Relaxed surfaces of CsZnGaF6 (Imma)

Miller indices refer to the conventional cell with roughly a = 7.4 Å, b = 7.5 Å, c = 10.5 Å. A slab's termination, or an adsorbate's site, needn't be the most stable one. Unless it was free, the lattice is the bulk crystal's, which may come from another functional.

A (011) slab (8 Cs, 48 F, 8 Ga and 8 Zn atoms), relaxed in r2SCAN with the first 28 atoms held:
72
Lattice="7.2989 0 0 0.0897 12.5898 0 0 0 28.3345" pbc="T T F"
Zn 1.827 3.136 12.329
Ga 5.476 3.136 12.329
Zn 7.323 6.283 12.329
Ga 1.871 9.431 12.329
Zn 5.521 9.431 12.329
Zn 3.719 12.578 12.329
F 7.205 2.581 12.784
F 5.872 4.908 12.784
F 1.473 5.023 12.776
F 3.6 8.876 12.784
F 2.268 11.202 12.784
F 5.167 11.318 12.776
F 4.977 2.85 14.167
F 1.373 9.145 14.167
F 3.579 0.504 14.312
F 2.247 2.831 14.312
F 7.273 6.799 14.312
F 5.941 9.126 14.312
Cs 3.65 6.269 14.555
Cs 7.344 12.564 14.555
Ga 3.637 2.083 15.318
Ga 7.331 8.377 15.318
Cs 7.318 4.191 16.08
Cs 3.714 10.485 16.08
F 5.027 1.334 16.323
F 3.695 3.661 16.323
F 1.423 7.629 16.323
F 0.09 9.956 16.323
F 7.181 5.014 7.906
F 5.055 11.15 8.214
F 3.462 8.771 8.379
F 2.251 11.266 8.45
F 0.184 2.407 8.646
Cs 3.179 1.502 8.666
Cs 0.167 8.556 8.711
Ga 3.71 10.397 9.219
Ga 0.083 4.072 9.401
Cs 7.109 12.368 10.131
F 1.672 3.746 10.28
Cs 3.736 6.457 10.306
F 5.064 9.573 10.349
F 5.915 3.489 10.444
F 7.27 5.722 10.353
F 3.847 11.93 10.428
F 2.348 9.679 10.527
F 2.197 1.292 11.777
F 5.072 1.385 11.853
F 3.752 3.716 11.939
F 1.467 7.638 11.898
F 0.128 9.954 11.886
F 5.863 7.521 11.96
F 5.955 7.509 16.423
F 2.249 1.507 16.458
F 1.478 11.895 17.17
F 7.29 1.563 17.83
F 3.8 7.861 18.082
F 5.986 11.74 18.125
F 2.326 5.484 18.187
Ga 1.716 0.869 18.254
Zn 5.385 1.012 18.268
Zn 3.548 3.989 18.317
F 5.046 5.608 18.3
Zn 1.841 7.404 18.275
Ga 5.601 7.366 18.263
Zn 0.294 10.694 18.325
F 3.498 0.353 18.546
F 7.302 6.765 18.724
F 1.512 9.255 18.742
F 2.163 2.622 18.842
F 4.968 2.824 18.833
F 6.021 9.038 18.797
F 1.05 12.357 19.547

A (110) slab (8 Cs, 48 F, 8 Ga and 8 Zn atoms), relaxed in r2SCAN with the first 22 atoms held:
72
Lattice="10.3107 0 0 0 10.3336 0 0 0 26.6902" pbc="T T F"
Ga 7.811 0 12.056
Zn 0.078 2.583 12.056
Ga 2.656 5.167 12.056
Zn 5.233 7.75 12.056
F 1.473 3.905 12.772
F 6.628 9.071 12.772
F 7.108 1.262 13.246
F 1.952 6.429 13.246
Cs 3.958 1.265 13.345
F 9.113 3.357 13.345
F 3.958 4.572 13.345
Cs 9.113 6.432 13.345
F 3.958 8.523 13.345
F 9.113 9.739 13.345
F 0.808 1.262 13.444
F 5.963 6.429 13.444
F 6.442 3.905 13.918
F 1.287 9.071 13.918
Ga 0.104 0 14.634
Zn 7.837 2.583 14.634
Ga 5.259 5.167 14.634
Zn 2.682 7.75 14.634
F 9.257 4.546 8.137
F 6.062 1.092 8.219
F 3.983 9.483 8.179
F 1.073 6.444 8.324
Cs 3.942 6.634 8.321
F 1.643 3.827 8.752
F 6.573 8.751 8.773
Ga 5.273 10.192 9.248
Ga 0.222 5.135 9.253
Zn 2.597 2.56 9.785
Cs 7.132 3.299 9.85
Zn 7.766 7.709 9.819
F 4.009 1.286 9.896
F 9.243 6.517 9.963
F 9.928 3.918 10.601
F 4.607 9.065 10.64
F 6.524 0.441 10.709
F 1.388 5.724 10.756
F 6.431 6.744 10.759
Cs 1.495 8.9 10.779
F 1.381 1.612 10.87
F 3.474 3.912 10.884
F 8.636 9.032 10.925
F 3.788 6.483 11.347
F 8.976 1.282 11.357
F 9.283 1.317 15.343
F 4.094 6.449 15.333
F 4.435 3.865 15.765
F 1.379 6.779 15.82
F 9.596 9.079 15.806
F 1.372 0.557 15.935
F 6.639 1.577 15.931
Cs 1.265 3.733 15.912
F 6.547 5.608 15.981
F 8.463 3.898 16.05
F 3.142 9.085 16.09
F 3.828 1.351 16.727
F 9.062 6.453 16.795
Cs 5.939 8.466 16.84
Zn 5.305 2.542 16.871
Zn 0.162 7.727 16.906
Ga 7.798 5.025 17.442
Ga 2.538 10.302 17.437
F 6.498 3.585 17.917
F 1.116 8.993 17.938
F 1.687 1.277 18.366
Cs 9.128 1.468 18.369
F 9.088 4.317 18.511
F 7.008 6.259 18.471
F 3.813 9.713 18.553

A (011) slab (4 Cs, 24 F, 4 Ga and 4 Zn atoms), relaxed in r2SCAN with the first 14 atoms held:
36
Lattice="7.2539 0 0 3.6269 6.3339 0 0 0 26.9512" pbc="T T F"
Ga 7.254 4.191 11.634
Cs 3.627 2.099 12.396
F 5.913 5.025 12.639
F 8.595 5.025 12.639
F 7.254 2.646 12.784
F 1.341 0.847 14.167
F 5.913 0.847 14.167
F 3.627 4.608 14.175
Ga 7.254 2.072 14.622
Zn 5.44 5.239 14.622
Zn 9.067 5.239 14.622
F 5.913 3.296 15.077
F 8.595 3.296 15.077
F 7.254 5.869 15.069
F 7.254 2.634 8.015
F 5.954 5.101 8.097
F 8.553 5.101 8.097
F 3.627 3.638 8.492
Zn 5.502 3.186 8.595
Zn 9.006 3.186 8.595
Ga 7.254 6.258 8.692
F 2.326 1.236 8.758
F 4.928 1.236 8.758
F 5.916 3.416 10.534
F 8.592 3.416 10.534
F 7.254 5.814 10.49
Cs 3.627 6.305 11.389
F 7.254 1.482 16.387
F 4.958 5.455 16.522
F 9.55 5.455 16.522
Cs 3.627 2.068 17.164
Ga 3.627 6.219 17.74
Cs 7.254 4.159 18.242
F 1.38 0.791 18.544
F 5.874 0.791 18.544
F 3.627 4.638 18.669

A (121) slab (8 Cs, 48 F, 8 Ga and 8 Zn atoms), relaxed in r2SCAN with the first 29 atoms held:
72
Lattice="7.2989 0 0 -3.5884 12.0679 0 0 0 28.716" pbc="T T F"
F 3.658 10.115 12.376
F -1.367 8.511 12.5
F 1.532 8.607 12.564
Cs 3.691 2.129 12.665
Ga 0.074 4.338 13.046
F 0.131 6.206 12.955
Zn -1.721 10.372 13.046
Ga 1.929 10.372 13.046
F 0.016 2.469 13.138
Cs 3.755 6.547 13.428
F 5.914 0.068 13.529
F 1.514 0.165 13.592
F 0.2 10.628 13.716
F -1.317 4.49 14.29
F 1.414 4.435 14.426
Zn 0.065 1.038 14.605
F 2.427 9.709 14.785
F -2.141 9.653 14.92
F 3.641 3.515 15.494
F 5.916 1.911 15.618
F 1.516 2.007 15.682
Cs 0.086 7.597 15.782
F 3.826 11.675 16.073
Ga 1.913 3.772 16.164
Zn 5.562 3.772 16.164
Ga 3.768 9.806 16.164
F 3.71 7.937 16.256
Cs 0.15 12.015 16.546
F 2.309 5.537 16.647
F 4.574 5.701 8.507
F -1.311 11.064 8.685
F 1.565 11.023 8.81
F 2.044 3.375 8.851
F 5.554 3.2 9.066
Zn 3.745 2.719 9.171
F 0.021 5.126 9.198
Cs 3.951 8.788 9.384
Ga 5.586 5.015 9.833
F 3.737 0.996 9.912
Ga 0.082 10.95 9.852
Zn 1.802 4.963 10.013
F 0.03 9.059 10.031
Cs 0.042 0.743 10.257
F 3.792 4.379 10.538
F 1.747 6.768 10.595
F -1.574 6.636 10.728
F -1.197 11.174 11.243
F 1.395 11.075 11.344
F -1.148 4.191 11.524
Zn 0.097 7.677 11.464
F 1.482 4.142 11.792
F 0.159 4.067 16.803
F 5.168 5.555 16.907
F 2.338 9.909 17.349
F -2.106 9.812 17.483
Zn 3.691 6.581 17.784
F 4.917 2.778 17.932
F 2.39 3.184 17.919
F 2.191 7.561 18.7
F -2.089 7.551 18.773
Ga 3.855 3.396 19.308
F 3.506 5.198 19.259
Ga -1.809 9.343 19.297
Zn 1.978 9.391 19.293
Cs 0.056 1.136 19.388
Cs 0.141 5.49 19.527
F -0.054 8.817 19.58
F -1.509 11.067 19.661
F 1.731 11.164 19.672
F 3.868 9.28 20.152
F 5.35 3.51 20.341
F 2.702 2.569 20.369

A (031) slab (10 Cs, 60 F, 10 Ga and 10 Zn atoms), relaxed in r2SCAN with the first 32 atoms held:
90
Lattice="7.2539 0 0 3.6269 15.9275 0 0 0 27.9996" pbc="T T F"
F 3.627 7.031 11.971
F 4.968 15.393 12.412
F 9.54 15.393 12.412
F 7.254 9.371 12.524
Cs 3.627 10.024 12.679
F 2.286 4.649 12.944
F 4.968 4.649 12.944
F 2.286 2.037 13.02
F 4.968 2.037 13.02
Ga 3.627 3.343 12.982
Cs 7.254 12.589 13.285
F 3.627 13.242 13.439
F 5.913 7.22 13.552
F 8.595 7.22 13.552
F 7.254 15.582 13.992
Zn 1.813 0.407 14.17
Zn 5.44 0.407 14.17
Ga 7.254 8.371 14.17
F 7.254 1.16 14.348
F 5.913 9.522 14.789
F 8.595 9.522 14.789
F 3.627 3.5 14.901
Cs 7.254 4.153 15.056
F 4.968 14.705 15.321
F 9.54 14.705 15.321
F 4.968 12.093 15.397
F 9.54 12.093 15.397
Ga 3.627 13.399 15.359
Cs 3.627 6.718 15.662
F 7.254 7.371 15.816
F 2.286 1.349 15.929
F 4.968 1.349 15.929
F 1.309 0.1 7.746
F 5.945 0.1 7.746
Ga 3.627 14.901 8.213
F 4.9 13.518 8.251
F 9.608 13.518 8.251
F 2.315 3.165 8.676
F 4.938 3.165 8.676
Cs 3.627 8.185 8.799
F 7.254 9.357 8.75
F 3.627 11.193 9.231
Cs 3.627 0.171 9.313
F 7.254 12.538 9.289
Ga 3.627 4.098 9.476
Zn 5.385 12.077 9.499
Zn 9.123 12.077 9.499
F 2.365 5.407 9.957
F 4.889 5.407 9.957
F 3.627 15.24 10.095
Cs 7.254 2.691 10.348
Ga 7.254 9.26 10.551
F 5.895 7.96 10.707
F 8.613 7.96 10.707
F 5.876 10.582 10.723
F 8.631 10.582 10.723
F 3.627 3.139 11.083
F 4.955 13.106 11.173
F 9.552 13.106 11.173
F 7.254 5.509 11.67
Zn 1.802 6.276 11.735
Zn 5.452 6.276 11.735
Ga 3.627 14.292 11.773
F 3.627 9.732 16.475
Zn 5.452 10.49 16.53
Zn 9.056 10.49 16.53
Ga 3.627 2.449 16.557
F 7.254 11.218 16.74
F 2.229 3.679 17.142
F 5.025 3.679 17.142
F 3.627 13.644 17.249
Cs 7.254 14.032 17.596
Cs 7.254 0.664 17.68
F 5.846 6.215 17.692
F 8.661 6.215 17.692
F 5.885 8.827 17.657
F 8.622 8.827 17.657
Ga 7.254 7.575 17.758
F 3.627 1.729 18.241
F 4.887 11.4 18.404
F 9.621 11.4 18.404
Zn 1.812 4.662 18.724
Zn 5.442 4.662 18.724
Ga 3.627 12.718 18.866
F 7.254 4.128 19.229
F 3.627 4.921 19.41
Cs 3.627 8.831 19.465
F 7.254 7.379 19.565
F 4.952 13.693 19.608
F 9.556 13.693 19.608

A (031) slab (20 Cs, 120 F, 20 Ga and 20 Zn atoms), relaxed in r2SCAN with the first 62 atoms held:
180
Lattice="14.5077 0 0 3.6269 15.9275 0 0 0 28.3407" pbc="T T F"
F 4.968 15.393 12.412
F 9.54 15.393 12.412
F 12.221 15.393 12.412
F 16.794 15.393 12.412
F 7.254 9.371 12.524
F 14.508 9.371 12.524
Cs 3.627 10.024 12.679
Cs 10.881 10.024 12.679
F 2.286 4.649 12.944
F 4.968 4.649 12.944
F 9.54 4.649 12.944
F 12.221 4.649 12.944
F 2.286 2.037 13.02
F 4.968 2.037 13.02
F 9.54 2.037 13.02
F 12.221 2.037 13.02
Ga 3.627 3.343 12.982
Ga 10.881 3.343 12.982
Cs 7.254 12.589 13.285
Cs 14.508 12.589 13.285
F 3.627 13.242 13.439
F 10.881 13.242 13.439
F 5.913 7.22 13.552
F 8.595 7.22 13.552
F 13.167 7.22 13.552
F 15.848 7.22 13.552
F 7.254 15.582 13.992
F 14.508 15.582 13.992
Zn 1.813 0.407 14.17
Zn 5.44 0.407 14.17
Zn 9.067 0.407 14.17
Zn 12.694 0.407 14.17
Ga 7.254 8.371 14.17
Ga 14.508 8.371 14.17
F 7.254 1.16 14.348
F 14.508 1.16 14.348
F 5.913 9.522 14.789
F 8.595 9.522 14.789
F 13.167 9.522 14.789
F 15.848 9.522 14.789
F 3.627 3.5 14.901
F 10.881 3.5 14.901
Cs 7.254 4.153 15.056
Cs 14.508 4.153 15.056
F 4.968 14.705 15.321
F 9.54 14.705 15.321
F 12.221 14.705 15.321
F 16.794 14.705 15.321
F 4.968 12.093 15.397
F 9.54 12.093 15.397
F 12.221 12.093 15.397
F 16.794 12.093 15.397
Ga 3.627 13.399 15.359
Ga 10.881 13.399 15.359
Cs 3.627 6.718 15.662
Cs 10.881 6.718 15.662
F 7.254 7.371 15.816
F 14.508 7.371 15.816
F 2.286 1.349 15.929
F 4.968 1.349 15.929
F 9.54 1.349 15.929
F 12.221 1.349 15.929
F 1.32 0.315 8.043
F 13.173 0.306 8.047
F 2.803 3.867 8.014
F 11.681 3.913 7.971
F 4.905 13.663 8.294
F 16.862 13.653 8.291
Ga 3.623 15.062 8.363
F 7.132 9.341 8.748
F 14.578 9.252 8.748
Cs 3.607 8.115 8.784
Cs 10.902 7.975 8.89
F 10.883 11.808 8.924
Cs 14.508 3.368 8.994
F 5.028 2.847 9.09
F 9.531 2.754 9.081
F 14.403 12.639 9.135
F 7.366 12.652 9.138
F 3.636 11.28 9.215
Ga 3.809 4.144 9.463
Ga 10.705 4.09 9.454
Zn 5.409 12.163 9.469
Zn 16.363 12.154 9.468
Zn 9.091 12.074 9.615
Zn 12.678 12.066 9.618
F 9.469 5.377 9.874
F 5.025 5.459 9.865
F 12.07 5.297 10.048
F 2.441 5.354 10.033
F 10.876 14.995 10.09
F 3.624 15.287 10.21
Cs 10.97 0.123 10.305
Cs 3.525 0.166 10.274
Ga 7.223 9.233 10.551
Ga 14.526 9.195 10.558
F 8.777 10.425 10.567
F 12.991 10.419 10.566
F 8.514 7.878 10.659
F 13.207 7.87 10.689
F 6.042 10.747 10.701
F 15.733 10.7 10.651
F 15.959 8.012 10.757
F 5.789 8.051 10.757
Cs 7.261 2.467 10.934
F 3.485 3.176 11.056
F 11.019 3.151 11.064
F 4.976 13.147 11.144
F 16.788 13.135 11.145
F 12.251 13.01 11.246
F 9.509 13.009 11.254
F 14.523 5.513 11.529
F 7.235 5.494 11.676
Zn 1.809 6.242 11.78
Zn 12.715 6.22 11.782
Zn 5.459 6.292 11.774
Zn 9.024 6.266 11.776
Ga 3.625 14.28 11.836
Ga 10.882 14.28 11.764
F 10.855 7.004 11.874
F 3.642 6.992 11.966
F 10.866 9.75 16.374
Ga 10.883 2.462 16.505
F 3.653 9.738 16.466
Ga 3.626 2.462 16.577
Zn 5.484 10.476 16.565
Zn 9.048 10.45 16.567
Zn 12.699 10.5 16.561
Zn 16.3 10.522 16.559
F 7.273 11.248 16.664
F 14.492 11.229 16.812
F 2.257 3.731 17.094
F 4.998 3.733 17.087
F 9.531 3.595 17.196
F 12.228 3.607 17.196
F 3.488 13.591 17.277
F 11.023 13.565 17.285
Cs 7.247 14.275 17.407
F 8.466 5.995 17.64
F 8.718 8.691 17.584
F 13.057 8.729 17.583
F 13.282 6.042 17.69
F 5.994 8.863 17.682
F 15.808 8.872 17.651
F 1.517 6.323 17.774
F 5.731 6.316 17.774
Ga 7.284 7.509 17.79
Ga 14.489 7.547 17.783
Cs 14.419 0.691 18.035
Cs 7.356 0.649 18.067
F 10.884 1.455 18.131
F 3.632 1.747 18.251
F 12.066 11.388 18.308
F 16.945 11.444 18.292
F 9.482 11.283 18.475
F 5.039 11.365 18.467
Zn 1.83 4.676 18.723
Zn 5.416 4.667 18.725
Zn 9.098 4.579 18.872
Zn 12.653 4.588 18.873
Ga 10.699 12.598 18.877
Ga 3.803 12.652 18.887
F 10.871 5.462 19.125
F 7.142 4.09 19.203
F 14.612 4.103 19.205
Cs 14.508 13.374 19.347
F 9.48 13.895 19.25
F 4.977 13.988 19.26
F 3.624 4.934 19.416
Cs 3.606 8.767 19.451
F 7.376 7.401 19.593
F 14.438 7.49 19.592
Cs 10.901 8.627 19.557
Ga 10.884 1.68 19.978
F 9.603 3.079 20.046
F 12.154 3.089 20.049
F 9.561 0.5 20.298
F 12.215 0.508 20.294
F 11.705 12.875 20.327
F 17.335 12.828 20.37
